Relaxed structures from a DFT study of one Hf atom on free-standing pristine monolayer InSe

They can include metastable forms and reference structures, such as a clean host or a free molecule. Learned potentials proposed many of the starting structures, and made any amorphous part.

A slab (HfIn32Se32, net moment 2 μB), relaxed in r2SCAN+rVV10:
65
Lattice="16.0297 0 0 -8.0149 13.8821 0 0 0 19" pbc="T T F"
Se 0.064 5.018 6.055
Se 2.16 1.141 6.179
Se -3.784 11.505 6.303
Se 6.141 1.143 6.508
Se 14.165 1.259 6.491
Se 8.064 4.615 6.512
Se 4.058 4.684 6.467
Se 5.992 8.136 6.538
Se 10.039 8.089 6.508
Se -1.949 8.17 6.511
Se 2.088 8.279 6.489
Se 8.036 11.641 6.509
Se 12.058 4.553 6.606
Se 0.147 11.593 6.554
Se 10.156 1.118 6.714
In 0.256 2.706 7.266
In -5.785 12.684 7.462
In 4.036 2.297 7.598
In 2.002 5.894 7.631
Se 4.355 11.75 7.614
In -1.91 5.804 7.671
In -3.984 9.282 7.745
In 8.033 9.325 7.723
In 8.097 2.33 7.844
In 6.072 5.797 7.779
In 10.057 5.778 7.807
In 0.053 9.29 7.837
In -1.925 12.7 7.766
In 12.214 2.259 7.991
In 4.044 9.144 8.005
In 1.929 12.772 8.082
In 7.229 13.56 8.336
In -0.23 2.592 9.981
In 5.045 12.513 10.114
In -5.99 12.639 10.255
In 3.931 2.282 10.382
In 1.906 5.751 10.429
In -2 5.773 10.473
In 7.946 9.121 10.499
In -4.076 9.261 10.534
In 8.018 2.276 10.627
In 6.02 5.724 10.573
In 10.025 5.696 10.588
In -0.041 9.227 10.638
In -2.114 12.665 10.565
In 12.325 2.091 10.847
In 3.867 8.982 10.756
In 1.692 12.681 10.848
Hf 15.233 0.136 11.329
Se 1.724 1.097 11.567
Se -0.023 4.574 11.723
Se 3.917 4.56 11.699
Se 7.968 11.547 11.672
Se 5.879 1.138 11.766
Se 12.085 4.585 11.804
Se -2.095 8.056 11.791
Se 9.976 8.059 11.806
Se -4.147 11.567 11.823
Se 8.001 4.59 11.893
Se 6.023 8.002 11.936
Se 9.994 1.156 11.961
Se 1.83 7.905 11.968
Se 3.693 11.31 11.973
Se -0.272 11.471 12.04
Se 13.625 1.052 12.945

A slab (HfIn32Se32, net moment 2 μB), relaxed in r2SCAN+rVV10:
65
Lattice="16.0297 0 0 -8.0149 13.8821 0 0 0 19" pbc="T T F"
Se 13.844 1.123 6.42
Se 8.042 11.48 6.58
Se 2.049 1.087 6.699
Se -3.833 11.436 6.702
Se 6.018 1.117 6.848
Se 12.009 4.663 6.841
Se 10.035 8.052 6.804
Se 9.939 1.077 6.884
Se 7.971 4.59 6.878
Se -1.917 8.002 6.921
Se 5.939 8.048 6.894
Se 0.092 11.496 6.945
Se -0.007 4.454 7.048
Se 3.947 4.618 6.967
Se 2.011 8.037 6.99
Se 4.155 11.598 7.099
In -5.941 12.582 7.771
In 12.049 2.258 7.923
In -0.164 1.887 8.008
In 8.008 9.261 7.977
In 3.959 2.244 8.094
In 9.987 5.76 8.119
In -3.965 9.178 8.075
In -1.961 12.681 8.097
In 6.315 12.922 8.116
In 7.982 2.282 8.169
In -2.003 5.692 8.217
In 5.991 5.747 8.193
In 3.998 9.24 8.238
In 2.064 12.693 8.233
In 1.958 5.701 8.334
In 0.028 9.197 8.251
In 0.925 3.173 10.422
Hf 15.608 0.264 10.61
In -5.733 12.422 10.566
In 12.016 2.411 10.721
In 7.963 9.267 10.759
In 3.994 2.311 10.869
In 9.962 5.813 10.901
In -3.982 9.177 10.865
In -2.014 12.73 10.89
In 8.008 2.309 10.961
In -1.972 5.769 11.006
In 5.999 5.769 10.98
In 3.952 9.225 11.034
In -0.02 9.256 11.048
In 1.873 12.699 11.021
In 2.009 6.006 11.131
In 5.328 12.688 11.231
Se 1.905 0.831 11.915
Se 8.047 11.713 11.866
Se 14.277 1.782 12.013
Se 9.949 8.162 12.117
Se 5.978 1.137 12.211
Se 10.113 1.191 12.158
Se 3.995 4.592 12.247
Se 8.014 4.621 12.237
Se 11.952 4.637 12.151
Se 6.053 8.132 12.207
Se -3.967 11.483 12.17
Se -2.054 8.092 12.264
Se -0.119 11.591 12.3
Se 0.022 4.83 12.403
Se 1.989 8.25 12.463
Se 3.637 11.389 12.58

A slab (HfIn32Se32, net moment 2 μB), relaxed in r2SCAN+rVV10:
65
Lattice="16.0297 0 0 -8.0149 13.8821 0 0 0 19" pbc="T T F"
Se 10.158 7.982 6.443
Se 13.936 1.08 6.501
Se 2.032 1.05 6.576
Se 6.047 1.12 6.646
Se 5.898 7.999 6.559
Se -3.866 11.48 6.601
Se 10.033 1.122 6.695
Se 3.911 4.617 6.697
Se 8.015 4.602 6.668
Se 0.099 11.514 6.729
Se 8.072 11.461 6.681
Se 12.084 4.616 6.768
Se -1.907 7.981 6.783
Se 1.986 8.012 6.812
Se 4.159 11.546 6.898
Se 0.003 4.341 7.046
In 8.071 8.991 7.716
In 3.986 2.253 7.84
In -5.907 12.619 7.808
In 12.08 2.248 7.918
In 8.031 2.29 7.947
In 5.973 5.736 7.912
In 10.024 5.792 7.923
In -3.994 9.168 7.871
In -1.93 12.692 7.932
In 4.044 9.175 8.042
In 2.083 12.709 8.007
In -0.05 1.815 8.122
In -1.96 5.696 8.128
In 1.964 5.709 8.123
In 0.03 9.231 8.064
In 6.235 12.838 8.058
In 7.71 9.028 10.451
In 3.984 2.383 10.608
In 6.324 11.481 10.563
In -5.753 12.645 10.622
In 8.028 2.315 10.728
In 11.999 2.41 10.715
In 5.938 5.685 10.704
In 9.928 5.924 10.713
In -4.12 9.304 10.66
In -1.923 12.767 10.721
Hf 15.635 0.491 10.819
In 3.947 9.182 10.835
In -0.037 9.342 10.849
In 2.124 12.748 10.781
In 1.983 5.948 10.927
In -2.09 5.993 10.909
In -0.119 3.236 11.114
Se 2.011 1.148 11.866
Se 9.817 8.294 11.922
Se 5.956 1.211 11.955
Se 10.044 1.201 12.024
Se 7.997 4.635 11.979
Se 11.909 4.732 12.021
Se 4.109 11.537 12.03
Se -3.902 11.564 12.027
Se 3.945 4.575 12.056
Se 5.93 7.911 12.056
Se -2.15 8.305 12.094
Se 0.059 11.673 12.069
Se 1.945 8.226 12.209
Se 13.838 1.335 12.303
Se 8.182 12.295 12.265
Se -0.067 5.296 12.557

A slab (HfIn32Se32, net moment 2 μB), relaxed in r2SCAN+rVV10:
65
Lattice="16.0297 0 0 -8.0149 13.8821 0 0 0 19" pbc="T T F"
Se -1.976 8.273 6.694
Se -3.808 11.455 6.687
Se 3.959 4.57 6.842
Se 11.974 4.684 6.843
Se 8.065 11.451 6.826
Se 2.046 0.98 6.91
Se 6.068 1.134 6.855
Se 10.092 1.17 6.865
Se 7.982 4.597 6.866
Se -0.1 4.717 6.897
Se 5.99 8.042 6.863
Se 2.041 8.126 6.861
Se 10.042 8.082 6.861
Se 0.126 11.611 6.891
Se 4.099 11.6 6.873
Se 14.215 1.26 7.078
In -2.105 6.05 8.019
In -5.807 12.447 8.005
In 4.008 2.241 8.091
In 8.064 2.285 8.145
In 5.959 5.728 8.128
In 1.969 5.784 8.088
In 9.972 5.779 8.136
In -3.965 9.249 8.117
In 8.009 9.177 8.129
In 0.028 9.279 8.115
In 4.039 9.282 8.145
In -1.943 12.697 8.11
In 12.06 2.369 8.164
In 6.133 12.712 8.171
In 2.122 12.762 8.188
In -1.02 3.323 8.947
In 0.401 0.859 8.98
In -2.094 5.814 10.838
In -6.016 12.58 10.826
In 4.048 2.317 10.871
In 8.034 2.269 10.938
In 11.949 2.298 10.937
In 2.044 5.772 10.868
In 6 5.752 10.916
In 9.988 5.765 10.919
In -3.977 9.247 10.921
In -0.025 9.222 10.908
In 8.003 9.197 10.913
In 3.999 9.253 10.938
In 5.963 12.623 10.944
In -2.024 12.684 10.903
In 2.034 12.716 10.982
Hf -0.017 2.298 11.457
Se 2.095 1.059 12.224
Se 6.002 1.123 12.178
Se 3.992 4.593 12.201
Se 7.997 4.597 12.201
Se 12.01 4.629 12.191
Se -2.008 8.096 12.231
Se 1.991 8.062 12.174
Se 5.998 8.058 12.2
Se 10.033 8.082 12.177
Se -3.994 11.533 12.225
Se -0.009 11.541 12.172
Se 8.027 11.515 12.185
Se 9.98 1.126 12.299
Se 13.936 1.077 12.282
Se -0.014 4.733 12.256
Se 3.969 11.503 12.313

A slab (HfIn32Se32, net moment 2 μB), relaxed in r2SCAN+rVV10:
65
Lattice="16.0297 0 0 -8.0149 13.8821 0 0 0 19" pbc="T T F"
Se 2.112 1.048 6.736
Se 9.952 1.114 6.682
Se 13.929 1.081 6.732
Se 3.989 11.517 6.712
Se 5.992 1.124 6.825
Se 3.988 4.595 6.799
Se 7.991 4.599 6.805
Se 12 4.622 6.826
Se -0.023 4.704 6.801
Se -2.009 8.089 6.775
Se 1.988 8.067 6.825
Se 5.994 8.06 6.803
Se 10.031 8.079 6.828
Se -3.987 11.524 6.768
Se -0.008 11.534 6.83
Se 8.031 11.52 6.819
Hf 0.004 2.249 7.552
In 2.031 12.718 8.021
In 4.036 2.316 8.127
In 8.026 2.267 8.063
In 11.913 2.275 8.065
In 2.046 5.779 8.132
In 5.995 5.754 8.087
In 9.98 5.763 8.093
In -3.979 9.245 8.082
In -0.027 9.219 8.1
In 8.001 9.197 8.088
In 3.997 9.256 8.066
In 5.99 12.633 8.08
In -2.023 12.681 8.093
In -2.12 5.824 8.181
In -6.001 12.595 8.159
In -1.058 3.353 10.016
In 0.369 0.894 10.073
In 12.108 2.398 10.837
In 2.109 12.774 10.815
In 4.013 2.245 10.908
In 8.076 2.287 10.856
In 5.95 5.729 10.874
In 1.954 5.78 10.912
In 9.964 5.779 10.876
In 8.001 9.179 10.87
In -3.978 9.254 10.886
In 0.02 9.282 10.892
In 4.019 9.266 10.859
In -1.955 12.701 10.886
In 6.077 12.677 10.854
In -2.138 6.061 11.006
In -5.823 12.467 10.976
Se 14.232 1.208 11.937
Se 2.057 0.987 12.104
Se 6.074 1.137 12.141
Se 10.118 1.187 12.125
Se 7.97 4.596 12.137
Se -0.122 4.712 12.091
Se 5.983 8.044 12.139
Se 2.024 8.116 12.149
Se 10.031 8.087 12.144
Se 0.112 11.619 12.108
Se 4.056 11.576 12.148
Se 3.947 4.572 12.158
Se 11.953 4.695 12.194
Se 8.054 11.459 12.162
Se -1.988 8.293 12.318
Se -3.833 11.469 12.301

A slab (HfIn32Se32, net moment 2 μB), relaxed in r2SCAN+rVV10:
65
Lattice="16.0297 0 0 -8.0149 13.8821 0 0 0 19" pbc="T T F"
Se 2.052 1.603 6.134
Se -0.059 5.571 6.408
Se 2.061 8.364 6.933
Se 4.006 4.627 7.025
Se 7.994 4.646 7.009
Se 11.989 4.643 6.971
Se -2.144 8.396 7.024
Se 13.873 0.937 7.111
Se 5.901 1.127 7.134
Se 9.966 1.183 7.075
Se 6.058 8.216 7.14
Se 3.979 11.577 7.09
Se -0.048 11.672 7.102
Se 10.001 8.207 7.196
Se -4.108 11.653 7.243
Se 8.049 11.831 7.41
In 0.003 3.343 7.561
Hf 0.43 0.622 7.723
In -2.086 6.035 8.118
In 2.034 6.032 8.081
In 3.718 2.186 8.221
In 7.931 2.342 8.318
In 11.967 2.362 8.34
In 6.001 5.814 8.291
In 9.988 5.795 8.308
In -0.012 9.329 8.294
In 4.009 9.314 8.406
In 1.986 12.76 8.369
In 8.027 9.307 8.536
In -4.056 9.388 8.533
In -2.044 12.723 8.469
In 5.791 12.63 8.637
In -5.71 12.8 8.991
In 0.153 1.628 10.589
In 1.957 5.687 10.849
In -1.947 5.645 10.878
In 3.86 2.142 11.064
In 12.068 2.232 11.119
In 7.994 2.271 11.098
In 6.015 5.718 11.068
In 10.018 5.726 11.099
In 0.014 9.182 11.083
In 3.97 9.173 11.19
In 2.012 12.666 11.16
In -3.94 9.195 11.312
In 7.992 9.232 11.328
In -2.035 12.606 11.272
In 5.953 12.599 11.415
In -5.859 12.397 11.697
Se 0.032 4.188 11.764
Se 3.93 4.546 12.174
Se 5.96 1.137 12.346
Se 14.105 1.14 12.342
Se 12.093 4.598 12.275
Se -1.896 7.866 12.332
Se 1.955 7.905 12.317
Se 10.016 1.13 12.376
Se 8.009 4.58 12.38
Se 5.961 7.978 12.445
Se 0.043 11.467 12.427
Se 1.989 1.036 12.523
Se 10.028 7.996 12.464
Se 3.895 11.439 12.561
Se 7.916 11.431 12.756
Se -3.74 11.33 12.866

A slab (HfIn32Se32, net moment 2 μB), relaxed in r2SCAN+rVV10:
65
Lattice="16.0297 0 0 -8.0149 13.8821 0 0 0 19" pbc="T T F"
Se 7.656 11.304 6.136
Se 3.155 11.147 6.405
Se 1.805 7.921 6.936
Se 9.99 1.18 6.97
Se 7.991 4.639 7.007
Se 6.012 8.103 7.026
Se -0.328 11.543 7.026
Se 14.148 1.416 7.109
Se 3.929 4.531 7.14
Se -0.017 4.661 7.088
Se 11.975 4.667 7.071
Se -2.116 8.094 7.101
Se 9.991 8.213 7.133
Se 5.91 1.121 7.193
Se -4.133 11.619 7.243
Se 1.794 1.003 7.401
In 5.118 12.225 7.536
Hf 7.687 13.204 7.717
In 3.811 9.111 8.085
In 1.746 12.674 8.119
In 7.982 9.57 8.223
In 7.991 2.338 8.307
In 11.956 2.343 8.334
In 5.982 5.78 8.29
In 9.954 5.846 8.316
In -0.07 9.231 8.297
In -2.041 5.788 8.368
In 1.957 5.76 8.41
In 3.968 2.279 8.533
In -4.025 9.297 8.469
In -2.143 12.705 8.533
In -0.02 2.564 8.63
In -5.927 12.44 8.987
In 6.674 12.929 10.581
In 4.068 9.347 10.853
In 2.152 12.748 10.88
In 8.065 2.346 11.098
In 12.116 2.319 11.113
In 6.071 5.816 11.067
In 10.046 5.826 11.096
In 0.069 9.281 11.086
In 8.091 9.472 11.064
In -1.948 5.81 11.159
In 2.056 5.861 11.193
In 4.016 2.348 11.325
In -3.92 9.344 11.272
In -1.92 12.701 11.312
In 0.082 2.431 11.407
In -5.652 12.762 11.694
Se 4.402 11.762 11.769
Se 6.044 8.207 12.174
Se 10.081 1.114 12.273
Se 14.082 1.097 12.33
Se 2.146 8.24 12.32
Se 10.01 8.154 12.345
Se 0.253 11.595 12.333
Se 12.045 4.644 12.374
Se 4.087 4.733 12.445
Se 8.054 4.659 12.379
Se -1.895 8.114 12.429
Se 6.104 1.204 12.464
Se 8.11 11.646 12.52
Se 0.055 4.791 12.56
Se 2.073 1.315 12.753
Se -3.67 11.46 12.864

A slab (HfIn32Se32, net moment 2 μB), relaxed in r2SCAN+rVV10:
65
Lattice="16.0297 0 0 -8.0149 13.8821 0 0 0 19" pbc="T T F"
Se -3.64 11.427 6.054
Se 2.067 1.298 6.176
Se 0.054 4.85 6.302
Se 10.04 1.119 6.536
Se 14.097 1.136 6.505
Se 6.083 1.171 6.465
Se 12.022 4.648 6.508
Se 4.058 4.744 6.507
Se 8.027 4.674 6.51
Se -1.917 8.107 6.51
Se 0.197 11.55 6.488
Se 8.17 11.636 6.486
Se 2.096 8.211 6.553
Se 9.971 8.165 6.605
Se 6.043 8.234 6.712
In -5.547 12.75 7.263
In 0.075 2.526 7.46
In 4.005 2.344 7.597
Se 4.336 11.777 7.612
In -1.912 12.668 7.63
In 12.091 2.292 7.721
In -1.971 5.789 7.744
In -3.945 9.325 7.67
In 8.053 2.358 7.778
In 6.064 5.845 7.843
In 10.029 5.819 7.806
In 2.019 5.862 7.763
In 0.055 9.281 7.836
In 8.061 9.448 7.986
In 1.924 12.811 8.004
In 4.008 9.165 8.08
In 7.338 13.358 8.333
In -5.888 12.381 9.978
In 5.341 11.991 10.113
In -0.067 2.37 10.253
In 3.94 2.261 10.381
In -2.083 12.654 10.428
In 11.871 2.318 10.498
In -2.035 5.72 10.532
In -4.018 9.26 10.472
In 7.966 2.349 10.571
In 1.893 5.716 10.562
In 5.978 5.804 10.626
In 9.943 5.833 10.586
In -0.046 9.231 10.637
In 3.81 9.003 10.846
In 7.973 9.628 10.842
In 1.696 12.736 10.755
Hf 7.731 13.117 11.327
Se 1.809 0.94 11.563
Se 5.906 1.109 11.697
Se 13.982 1.122 11.67
Se -4.067 11.572 11.721
Se -0.073 4.504 11.82
Se 3.923 4.52 11.764
Se 11.966 4.608 11.804
Se -2.088 8.037 11.79
Se 10.009 8.172 11.803
Se 9.94 1.212 11.934
Se 7.974 4.632 11.892
Se 1.781 7.907 12.039
Se 5.998 8.077 11.957
Se 3.624 11.422 11.972
Se -0.256 11.512 11.966
Se 7.716 11.268 12.945

A slab (HfIn32Se32, net moment 2 μB), relaxed in r2SCAN+rVV10:
65
Lattice="16.0297 0 0 -8.0149 13.8821 0 0 0 19" pbc="T T F"
Se 8.134 11.423 6.423
Se 2.065 1.22 6.581
Se 14.062 1.228 6.696
Se 0.026 4.84 6.701
Se 12.05 4.65 6.847
Se 4.037 4.659 6.801
Se 5.984 8.065 6.84
Se 6.088 1.115 6.893
Se 8.067 4.604 6.876
Se 10.125 8.066 6.883
Se -1.989 8.21 6.942
Se 2.043 8.218 6.919
Se 10.054 1.106 6.964
Se 0.046 11.601 6.987
Se 4.159 11.646 7.048
Se -4.11 11.677 7.102
In 0.086 2.442 7.771
In 8.047 9.301 7.924
In 4.003 2.301 7.977
In 6.46 12.795 8.007
In 12.105 2.303 8.09
In -1.988 5.84 8.095
In 6.045 5.764 8.117
In 2.048 5.855 8.071
In -6.336 12.887 8.119
In 8.054 2.311 8.19
In 10.058 5.769 8.168
In -4.011 9.317 8.233
In 0.033 9.303 8.249
In 4.085 9.298 8.217
In -1.988 12.721 8.237
In 2.094 12.723 8.33
In 4.806 13.09 10.426
In 0.124 2.705 10.565
Hf 7.993 13.384 10.612
In 7.93 9.2 10.722
In 4.02 2.26 10.759
In 12.031 2.301 10.866
In 6.01 5.717 10.899
In -2.004 5.77 10.888
In 2.056 5.841 10.862
In 8.032 2.309 10.977
In 10.022 5.78 10.959
In -3.921 9.151 11.021
In 0.006 9.234 11.045
In 4.003 9.289 11.006
In -1.953 12.691 11.032
In 1.808 12.615 11.128
In -5.644 12.148 11.233
Se 1.861 1.109 11.867
Se 14.356 1.235 11.915
Se 7.339 11.472 12.014
Se 3.984 4.532 12.117
Se 6.036 8.028 12.149
Se 5.96 1.175 12.207
Se 10.054 1.161 12.243
Se 8.018 4.627 12.236
Se 12.053 4.606 12.207
Se 0.052 4.704 12.169
Se 9.939 8.162 12.158
Se -1.966 7.98 12.299
Se 2.031 8.054 12.259
Se 3.815 11.482 12.407
Se -0.127 11.477 12.46
Se -3.669 11.336 12.577

A slab (HfIn32Se32, net moment 2 μB), relaxed in r2SCAN+rVV10:
65
Lattice="16.0297 0 0 -8.0149 13.8821 0 0 0 19" pbc="T T F"
Se 0.002 4.847 6.697
Se -1.832 8.029 6.691
Se 5.936 1.142 6.843
Se 13.948 1.259 6.834
Se 10.044 8.022 6.828
Se 9.959 1.168 6.864
Se 1.878 1.288 6.902
Se 7.969 4.615 6.866
Se 4.018 4.695 6.861
Se 12.02 4.655 6.861
Se 2.104 8.183 6.894
Se 6.071 8.166 6.871
Se -3.987 11.435 6.904
Se 0.035 11.587 6.859
Se 4.061 11.626 6.865
Se 8.181 11.704 7.072
In -0.133 2.62 8.015
In -3.83 9.024 8.009
In 7.938 2.299 8.128
In 3.947 2.355 8.092
In 11.949 2.35 8.132
In 9.988 5.748 8.132
In -1.988 5.822 8.119
In 2.008 5.85 8.116
In 6.015 5.85 8.147
In 0.035 9.268 8.114
In -2.027 12.695 8.091
In 2.032 12.74 8.146
In 4.1 9.337 8.189
In 8.104 9.277 8.164
In 6.033 12.829 8.161
In -5.644 11.318 8.966
In -7.068 13.782 8.955
In -0.118 2.392 10.836
In -4.028 9.153 10.831
In 4.026 2.347 10.872
In 7.981 2.323 10.916
In 11.967 2.336 10.916
In -1.996 5.819 10.923
In 1.958 5.793 10.909
In 5.98 5.825 10.94
In 9.984 5.769 10.915
In 7.95 9.196 10.937
In -0.041 9.255 10.907
In 1.999 12.723 10.939
In 5.909 12.748 10.934
In -1.99 12.769 10.871
In 4.016 9.29 10.983
Hf -6.045 12.744 11.454
Se 5.973 1.164 12.201
Se 9.977 1.169 12.201
Se 13.989 1.199 12.185
Se 1.963 1.3 12.244
Se 3.973 4.636 12.178
Se 7.979 4.629 12.201
Se -0.025 4.668 12.233
Se 12.014 4.653 12.178
Se -2.009 8.102 12.231
Se 1.974 8.112 12.174
Se 10.01 8.089 12.185
Se -3.936 11.51 12.233
Se -0.034 11.578 12.177
Se 5.956 8.078 12.309
Se 7.903 11.533 12.274
Se 3.942 11.578 12.304

A slab (HfIn32Se32, net moment 2 μB), relaxed in r2SCAN+rVV10:
65
Lattice="16.0297 0 0 -8.0149 13.8821 0 0 0 19" pbc="T T F"
Se 2.113 1.559 6.055
Se 4.016 4.647 7.047
Se -0.065 5.031 7.03
Se -2.083 8.347 7.032
Se 2.056 8.386 6.96
Se 7.988 4.66 7.108
Se 11.934 4.668 7.065
Se 5.94 1.128 7.199
Se 10.005 1.216 7.196
Se 6.06 8.223 7.234
Se 0.007 11.672 7.21
Se 4.075 11.694 7.178
Se 14.032 1.214 7.323
Se 10.006 8.212 7.3
Se -4.043 11.617 7.28
Se 8.103 11.845 7.433
Hf 0.516 0.627 7.671
In 3.659 2.16 8.161
In -2.169 6.045 8.245
In 2.121 6.081 8.155
In 7.933 2.355 8.414
In 5.976 5.802 8.376
In 9.962 5.809 8.428
In -0.004 9.307 8.362
In 4.01 9.385 8.436
In 11.943 2.442 8.501
In -2.016 12.732 8.529
In 2.041 12.784 8.466
In 8.025 9.338 8.615
In -3.986 9.356 8.571
In 5.925 12.758 8.744
In 0.302 3.26 8.891
In -5.662 12.782 9.019
In 0.113 0.842 10.665
In 2.082 5.829 10.921
In 3.864 2.178 11.015
In -2.118 5.809 10.996
In 7.99 2.287 11.195
In 5.985 5.709 11.158
In 9.999 5.729 11.221
In 0.004 9.194 11.163
In 3.947 9.203 11.234
In 12.075 2.265 11.278
In -2.033 12.638 11.332
In 2.015 12.695 11.255
Se -0.016 4.237 11.387
In -3.911 9.203 11.369
In 7.987 9.241 11.399
In 5.864 12.556 11.538
In -5.798 12.314 11.736
Se 3.907 4.532 12.289
Se 5.93 1.166 12.398
Se 1.952 7.963 12.447
Se 2.02 0.991 12.513
Se 10.001 1.146 12.493
Se 14.079 1.107 12.494
Se 7.981 4.594 12.491
Se 12.065 4.627 12.463
Se -1.888 7.936 12.512
Se 5.935 7.997 12.492
Se 10.042 8.029 12.533
Se 0.035 11.488 12.49
Se 3.842 11.411 12.695
Se 7.925 11.443 12.819
Se -3.701 11.32 12.945

A slab (HfIn32Se32, net moment 2 μB), relaxed in r2SCAN+rVV10:
65
Lattice="16.0297 0 0 -8.0149 13.8821 0 0 0 19" pbc="T T F"
Se 3.698 11.319 6.055
Se 8.104 11.444 6.18
Se -3.844 11.409 6.305
Se 14.004 0.989 6.487
Se 1.948 1.105 6.507
Se 6.027 1.146 6.509
Se 3.962 4.628 6.539
Se 8.048 4.593 6.511
Se 1.886 7.935 6.49
Se 5.985 8.028 6.466
Se 10.093 7.995 6.508
Se -0.038 11.487 6.51
Se 10.098 1.165 6.604
Se -1.955 7.96 6.555
Se 12.122 4.531 6.713
In 5.796 12.312 7.263
In -5.866 12.555 7.462
Se 0.014 4.236 7.617
In 3.909 9.203 7.631
In 8.04 9.24 7.598
In 3.952 2.265 7.722
In 2.03 12.637 7.669
In -2.018 12.694 7.745
In 8.038 2.286 7.806
In 6.029 5.728 7.779
In 10.043 5.707 7.844
In -3.949 9.202 7.766
In -0.008 9.194 7.837
In 12.162 2.177 7.988
In 2.116 5.809 8.007
In -2.085 5.827 8.083
In -0.118 0.85 8.333
In 5.653 12.788 9.978
In -0.302 3.262 10.116
In -5.928 12.755 10.255
In 8.001 9.338 10.382
In 3.984 9.358 10.429
In 4.085 2.443 10.499
In 2.011 12.732 10.472
In -2.045 12.784 10.534
In 8.093 2.355 10.587
In 6.065 5.809 10.573
In 10.051 5.802 10.627
In 0.001 9.307 10.639
In -4.014 9.384 10.565
In 12.364 2.164 10.843
In 2.166 6.046 10.758
In -2.124 6.08 10.849
Hf 15.508 0.626 11.329
Se 7.923 11.844 11.564
Se 1.993 1.213 11.671
Se 6.021 8.213 11.699
Se 4.04 11.619 11.72
Se 10.085 1.127 11.803
Se 6.02 1.216 11.805
Se 9.966 8.224 11.766
Se -4.079 11.693 11.823
Se -0.012 11.672 11.791
Se 4.093 4.668 11.936
Se 8.038 4.661 11.893
Se 12.009 4.649 11.96
Se 0.064 5.034 11.976
Se 2.082 8.349 11.968
Se -2.059 8.386 12.041
Se 13.912 1.559 12.945

A slab (HfIn32Se32, net moment 2 μB), relaxed in r2SCAN+rVV10:
65
Lattice="16.0297 0 0 -8.0149 13.8821 0 0 0 19" pbc="T T F"
Se -1.981 8.295 6.683
Se -3.829 11.472 6.701
Se 3.957 4.574 6.837
Se 11.961 4.697 6.805
Se 2.029 8.115 6.85
Se 8.062 11.457 6.838
Se 4.061 11.574 6.849
Se 2.065 0.991 6.886
Se 6.081 1.136 6.859
Se 10.126 1.187 6.874
Se 7.979 4.596 6.862
Se -0.113 4.71 6.905
Se 5.991 8.044 6.857
Se 10.041 8.086 6.854
Se 0.118 11.621 6.891
Se 14.237 1.206 7.058
In -2.127 6.06 7.989
In -5.819 12.474 8.022
In 4.018 2.246 8.087
In 8.084 2.286 8.143
In 5.959 5.729 8.123
In 1.961 5.778 8.084
In 9.972 5.779 8.123
In 8.01 9.175 8.128
In -3.972 9.256 8.114
In 0.027 9.284 8.107
In 4.026 9.264 8.137
In -1.949 12.701 8.115
In 6.081 12.675 8.142
In 12.118 2.399 8.163
In 2.116 12.775 8.183
In 0.373 0.891 8.919
In -1.054 3.353 8.983
In -2.115 5.825 10.814
In -5.99 12.592 10.842
In 4.042 2.316 10.868
In 8.032 2.267 10.936
In 11.92 2.273 10.934
In 2.053 5.778 10.862
In 6.002 5.753 10.91
In 9.988 5.762 10.907
In -3.974 9.242 10.919
In -0.017 9.22 10.899
In 8.01 9.198 10.911
In 4.005 9.254 10.93
In 6 12.63 10.916
In -2.016 12.682 10.908
In 2.039 12.718 10.977
Hf 0.011 2.246 11.444
Se 5.997 1.125 12.174
Se 3.995 4.595 12.197
Se 7.998 4.598 12.194
Se 12.008 4.622 12.173
Se -0.018 4.702 12.193
Se -1.999 8.088 12.222
Se 1.997 8.067 12.172
Se 6.002 8.059 12.194
Se 10.037 8.076 12.173
Se -3.979 11.521 12.233
Se 0.002 11.534 12.169
Se 8.04 11.517 12.182
Se 2.12 1.047 12.26
Se 9.958 1.112 12.317
Se 13.937 1.078 12.263
Se 3.998 11.516 12.284

A slab (HfIn32Se32, net moment 2 μB), relaxed in r2SCAN+rVV10:
65
Lattice="16.0297 0 0 -8.0149 13.8821 0 0 0 19" pbc="T T F"
Se 2.404 1.322 6.085
Se 6.27 1.111 6.839
Se 0.036 4.822 6.875
Se 4.074 4.783 6.909
Se 7.998 11.387 6.906
Se 8.132 4.594 7.02
Se 2 8.168 7.009
Se 0.015 11.57 7.05
Se 10.2 1.122 7.053
Se 12.163 4.542 7.145
Se 10.059 8.021 7.098
Se -2.028 8.127 7.118
Se 6.086 8.112 7.108
Se 4.009 11.533 7.1
Se -4.156 11.665 7.108
Se 14.343 0.983 7.843
In 4.134 2.286 7.799
In 0.806 2.487 7.858
In -6.237 13.189 7.973
In 2.044 5.855 8.246
In -2.041 12.754 8.222
In 8.145 2.273 8.279
In 6.106 5.756 8.27
In 4.019 9.195 8.334
In -4.049 9.33 8.339
In 0 9.278 8.344
In 10.112 5.712 8.364
In -1.913 5.792 8.408
In 8.113 9.235 8.408
In 2.011 12.717 8.361
In 12.079 2.281 8.489
In 6.105 12.266 8.458
Hf -0.016 0.714 9.974
In 3.931 2.323 10.61
In -0.421 3.326 10.838
In 6.026 5.681 11.036
In -2.16 12.766 10.998
In 8.003 2.251 11.073
In 1.999 5.886 11.063
In 3.963 9.179 11.113
In -4.132 9.315 11.113
In -0.046 9.324 11.132
In 1.94 12.708 11.147
In 12.032 2.185 11.24
In 10.075 5.657 11.151
In -2.061 6.032 11.229
In 7.993 9.101 11.231
In 6.021 12.203 11.323
In -6.537 12.469 11.26
Se 1.726 1.478 11.789
Se 14.18 0.828 12.073
Se 3.958 4.504 12.141
Se 5.822 1.228 12.171
Se -4.236 11.682 12.279
Se 8.015 4.545 12.371
Se 5.928 7.932 12.375
Se 10.05 7.96 12.433
Se 1.954 8.138 12.41
Se -0.157 11.652 12.356
Se 9.963 1.109 12.474
Se 12.122 4.554 12.452
Se -2.104 8.326 12.471
Se 3.822 11.425 12.489
Se 0.009 5.089 12.642
Se 7.793 11.104 12.915
